Relaxed structures from a DFT study of Ta(NMe2)5 adsorbed on Si(100)-(2×1), with one Cl on each dimer atom

They can include metastable forms and reference structures, such as a clean host or a free molecule. Learned potentials proposed many of the starting structures, and made any amorphous part.

A slab (C10Cl8H46N5Si56Ta), relaxed in r2SCAN+rVV10 with the first 32 atoms held:
126
Lattice="10.8715 0 0 0 10.8715 0 0 0 35" pbc="T T F"
H 0.805 0.805 5.004
H 6.24 0.804 5
H 1.913 1.913 5.004
H 7.35 1.914 5
H 3.523 3.523 5.004
H 8.958 3.522 5
H 4.63 4.63 5.004
H 10.068 4.632 5
H 0.804 6.24 5
H 6.241 6.241 5.004
H 7.348 7.348 5.004
H 1.914 7.35 5
H 3.522 8.958 5
H 8.959 8.959 5.004
H 4.632 10.068 5
H 10.066 10.066 5.004
Si 0 0 5.927
Si 5.436 0 5.927
Si 2.718 2.718 5.927
Si 8.154 2.718 5.927
Si 0 5.436 5.927
Si 5.436 5.436 5.927
Si 2.718 8.154 5.927
Si 8.154 8.154 5.927
Si 4.077 1.359 7.286
Si 9.513 1.359 7.286
Si 1.359 4.077 7.286
Si 6.795 4.077 7.286
Si 4.077 6.795 7.286
Si 9.513 6.795 7.286
Si 1.359 9.513 7.286
Si 6.795 9.513 7.286
Si 8.132 0.022 8.642
Si 5.456 2.698 8.643
Si 10.85 2.741 8.641
Si 8.175 5.415 8.643
Si 2.696 5.457 8.643
Si 0.023 8.131 8.642
Si 5.413 8.176 8.641
Si 2.739 10.85 8.643
Si 1.358 1.362 9.921
Si 4.075 4.077 9.925
Si 6.791 6.795 9.921
Si 9.513 9.512 9.92
Si 6.793 1.36 10.075
Si 9.515 4.078 10.076
Si 1.359 6.794 10.078
Si 4.075 9.509 10.076
Si 0 0.001 11.239
Si 2.713 2.72 11.246
Si 5.433 5.439 11.246
Si 8.152 8.154 11.239
Si 5.433 -0.001 11.468
Si 8.154 2.721 11.468
Si 0.003 5.435 11.477
Si 2.718 8.15 11.477
Si 9.575 1.294 12.715
Si 4.007 1.42 12.718
Si 1.427 4.013 12.736
Si 6.732 4.146 12.719
Si 4.139 6.724 12.736
Si 9.444 6.86 12.72
Si 6.858 9.448 12.716
Si 1.294 9.58 12.72
Si 2.212 0.503 13.938
Si 0.499 2.209 13.93
Si 4.944 3.208 13.924
Si 7.649 5.941 13.938
Si 5.941 7.655 13.932
Si 10.36 8.665 13.918
Si 8.652 10.372 13.927
Si 3.231 4.921 13.957
Cl 5.494 2.65 15.83
Cl 2.696 0.013 15.881
Cl 10.847 2.688 15.866
Cl 2.743 5.401 15.904
Cl 8.154 5.449 15.873
Cl 5.446 8.183 15.863
Cl 10.845 8.182 15.86
Cl 8.171 10.852 15.871
H 10.835 5.106 17.392
H 5.525 5.7 17.549
H 0.728 6.6 17.943
H 2.076 8.515 17.894
H 3.422 2.263 18.045
H 1.83 3.033 18.1
H 4.753 4.204 18.087
H 3.661 7.752 18.1
C 0.139 5.747 18.27
C 5.314 5.071 18.427
H 10.023 6.109 18.599
C 2.851 8.249 18.63
C 2.595 2.555 18.71
H 6.289 4.731 18.812
H 10.591 3.254 18.952
H 3.228 9.199 19.041
H 2.182 1.622 19.125
H 5.698 7.569 19.096
N 0.82 5.033 19.326
N 4.575 5.798 19.436
H 0.394 8.281 19.555
N 2.321 7.393 19.666
H 4.987 2.578 19.806
N 3.05 3.448 19.752
C 10.868 3.929 19.777
C 5.369 6.912 19.916
Ta 2.678 5.425 20.069
H 9.928 4.304 20.21
C 1.171 8.027 20.291
H 6.279 6.547 20.415
C 4.154 2.84 20.476
H 0.51 3.336 20.533
H 4.809 7.52 20.626
H 1.468 8.965 20.782
H 3.83 1.911 20.966
H 0.723 7.374 21.042
H 4.54 3.514 21.243
N 2.606 5.459 22.052
H 3.202 7.465 22.244
H 1.999 3.458 22.263
C 2.195 4.337 22.876
C 2.947 6.609 22.868
H 1.284 4.575 23.442
H 3.801 6.389 23.524
H 2.103 6.897 23.511
H 2.977 4.078 23.603

A slab (C10Cl8H46N5Si56Ta), relaxed in r2SCAN+rVV10 with the first 32 atoms held:
126
Lattice="10.8715 0 0 0 10.8715 0 0 0 35" pbc="T T F"
H 0.805 0.805 5.004
H 6.24 0.804 5
H 1.913 1.913 5.004
H 7.35 1.914 5
H 3.523 3.523 5.004
H 8.958 3.522 5
H 4.63 4.63 5.004
H 10.068 4.632 5
H 0.804 6.24 5
H 6.241 6.241 5.004
H 7.348 7.348 5.004
H 1.914 7.35 5
H 3.522 8.958 5
H 8.959 8.959 5.004
H 4.632 10.068 5
H 10.066 10.066 5.004
Si 0 0 5.927
Si 5.436 0 5.927
Si 2.718 2.718 5.927
Si 8.154 2.718 5.927
Si 0 5.436 5.927
Si 5.436 5.436 5.927
Si 2.718 8.154 5.927
Si 8.154 8.154 5.927
Si 4.077 1.359 7.286
Si 9.513 1.359 7.286
Si 1.359 4.077 7.286
Si 6.795 4.077 7.286
Si 4.077 6.795 7.286
Si 9.513 6.795 7.286
Si 1.359 9.513 7.286
Si 6.795 9.513 7.286
Si 8.132 0.022 8.642
Si 5.457 2.697 8.643
Si 10.85 2.739 8.643
Si 8.176 5.414 8.641
Si 2.697 5.457 8.643
Si 0.022 8.132 8.643
Si 5.414 8.176 8.642
Si 2.74 10.851 8.642
Si 1.361 1.36 9.922
Si 4.077 4.076 9.925
Si 6.795 6.794 9.919
Si 9.512 9.513 9.922
Si 6.795 1.36 10.077
Si 9.512 4.077 10.076
Si 1.359 6.794 10.076
Si 4.077 9.515 10.076
Si 0.002 0 11.241
Si 2.717 2.717 11.247
Si 5.439 5.436 11.242
Si 8.152 8.153 11.239
Si 5.435 0.002 11.473
Si 8.154 2.719 11.473
Si -0.001 5.435 11.472
Si 2.718 8.155 11.47
Si 9.583 1.296 12.72
Si 4.012 1.425 12.729
Si 1.421 4.011 12.726
Si 6.729 4.142 12.727
Si 4.146 6.733 12.717
Si 9.444 6.86 12.718
Si 6.86 9.446 12.72
Si 1.293 9.577 12.722
Si 2.215 0.499 13.935
Si 0.507 2.21 13.94
Si 4.927 3.227 13.938
Si 3.221 4.94 13.923
Si 7.65 5.94 13.935
Si 5.941 7.651 13.936
Si 10.365 8.655 13.93
Si 8.657 10.372 13.925
Cl 8.139 0.038 15.848
Cl 0.023 2.693 15.886
Cl 5.406 2.743 15.884
Cl 8.15 5.446 15.873
Cl 2.727 5.47 15.853
Cl 5.45 8.146 15.876
Cl 10.858 8.121 15.859
Cl 2.7 10.853 15.872
H 0.162 5.347 17.429
H 10.818 10.418 17.651
H 2.069 8.052 17.83
H 8.87 8.938 17.827
H 3.52 8.987 18.229
H 3.555 7.22 18.315
C 10.647 5.5 18.447
H 9.805 6.192 18.383
H 2.293 4.756 18.51
C 2.925 8.102 18.504
C 0.132 10.31 18.727
H 10.256 4.529 18.792
C 9.029 8.961 18.912
H 1.209 10.346 18.891
H 10.544 0.302 19.228
N 10.447 9.061 19.225
N 0.809 6.023 19.314
H 8.6 8.058 19.343
H 8.48 9.828 19.308
C 1.893 5.085 19.479
N 2.506 8.183 19.892
H 1.571 4.173 20.009
H 2.707 5.535 20.051
Ta 0.557 7.752 20.345
H 4.38 7.471 20.55
H 4.22 9.228 20.553
C 3.671 8.293 20.74
H 10.369 4.778 20.995
H 8.626 5.095 21.124
N 9.873 6.796 21.262
H 1.461 10.433 21.279
C 9.621 5.392 21.491
H 7.899 7.377 21.718
H 3.389 8.259 21.791
H 9.112 8.658 21.897
C 8.93 7.59 22.033
N 0.956 8.585 22.146
C 1.404 9.957 22.259
H 9.642 5.153 22.566
H 2.399 10.036 22.724
H 0.711 10.54 22.882
H 8.991 7.37 23.108
H 0.556 6.92 23.353
C 0.956 7.932 23.434
H 1.971 7.862 23.855
H 0.348 8.487 24.164

A slab (C10Cl8H46N5Si56Ta), relaxed in r2SCAN+rVV10 with the first 32 atoms held:
126
Lattice="10.8715 0 0 0 10.8715 0 0 0 35" pbc="T T F"
H 0.805 0.805 5.004
H 6.24 0.804 5
H 1.913 1.913 5.004
H 7.35 1.914 5
H 3.523 3.523 5.004
H 8.958 3.522 5
H 4.63 4.63 5.004
H 10.068 4.632 5
H 0.804 6.24 5
H 6.241 6.241 5.004
H 7.348 7.348 5.004
H 1.914 7.35 5
H 3.522 8.958 5
H 8.959 8.959 5.004
H 4.632 10.068 5
H 10.066 10.066 5.004
Si 0 0 5.927
Si 5.436 0 5.927
Si 2.718 2.718 5.927
Si 8.154 2.718 5.927
Si 0 5.436 5.927
Si 5.436 5.436 5.927
Si 2.718 8.154 5.927
Si 8.154 8.154 5.927
Si 4.077 1.359 7.286
Si 9.513 1.359 7.286
Si 1.359 4.077 7.286
Si 6.795 4.077 7.286
Si 4.077 6.795 7.286
Si 9.513 6.795 7.286
Si 1.359 9.513 7.286
Si 6.795 9.513 7.286
Si 8.132 0.022 8.641
Si 5.457 2.696 8.643
Si 10.849 2.74 8.642
Si 8.175 5.414 8.642
Si 2.697 5.457 8.641
Si 0.022 8.132 8.643
Si 5.415 8.175 8.642
Si 2.739 10.851 8.642
Si 1.358 1.359 9.922
Si 4.076 4.078 9.922
Si 6.795 6.794 9.923
Si 9.512 9.514 9.921
Si 6.796 1.357 10.076
Si 9.512 4.077 10.077
Si 1.361 6.793 10.076
Si 4.077 9.512 10.075
Si 10.87 0 11.242
Si 2.714 2.721 11.242
Si 5.436 5.435 11.244
Si 8.153 8.156 11.241
Si 8.154 2.716 11.473
Si 0.001 5.434 11.472
Si 2.719 8.152 11.472
Si 5.437 10.869 11.471
Si 9.579 1.292 12.725
Si 4.011 1.425 12.713
Si 1.42 4.009 12.729
Si 6.729 4.138 12.723
Si 4.144 6.729 12.724
Si 9.45 6.863 12.717
Si 6.858 9.444 12.726
Si 1.291 9.576 12.72
Si 2.22 0.499 13.924
Si 0.505 2.206 13.941
Si 4.925 3.221 13.929
Si 3.219 4.933 13.932
Si 7.658 5.936 13.924
Si 5.944 7.642 13.937
Si 10.366 8.659 13.936
Si 8.654 10.368 13.934
Cl 2.758 10.854 15.845
Cl 8.144 0 15.867
Cl 0.003 2.685 15.884
Cl 5.391 2.723 15.874
Cl 2.726 5.431 15.871
Cl 8.188 5.431 15.852
Cl 5.459 8.12 15.882
Cl 10.866 8.169 15.874
H 2.642 2.584 17.522
H 7.704 2.646 17.581
H 5.277 0.587 17.804
H 6.293 4.634 17.861
H 6.213 9.991 18.142
H 4.449 9.97 18.285
H 2.029 0.454 18.548
C 2.837 2.945 18.541
H 3.552 3.767 18.471
C 5.345 10.588 18.458
C 7.631 2.436 18.657
H 7.638 1.355 18.796
H 1.889 3.356 18.925
C 6.358 4.449 18.94
H 8.53 2.855 19.133
N 6.423 3.021 19.217
H 7.26 4.96 19.308
N 3.354 1.876 19.368
H 5.49 4.897 19.42
C 2.389 0.813 19.523
N 5.472 0.105 19.85
H 1.499 1.145 20.082
H 2.828 10.842 20.06
Ta 5.116 2.055 20.354
H 6.486 9.22 20.449
H 4.725 9.11 20.491
C 5.572 9.791 20.673
H 2.197 3.183 21.113
H 7.793 1.045 21.184
N 4.235 3.615 21.337
H 2.566 4.91 21.291
C 2.845 3.897 21.616
H 5.575 10.052 21.729
H 4.881 5.559 21.829
H 6.134 4.308 21.938
N 5.991 1.59 22.122
C 5.076 4.514 22.109
C 7.351 1.096 22.18
H 7.412 0.09 22.622
H 2.637 3.845 22.696
H 7.976 1.758 22.797
H 4.885 4.429 23.189
C 5.378 1.576 23.429
H 4.376 2.003 23.388
H 5.295 0.553 23.829
H 5.971 2.152 24.155
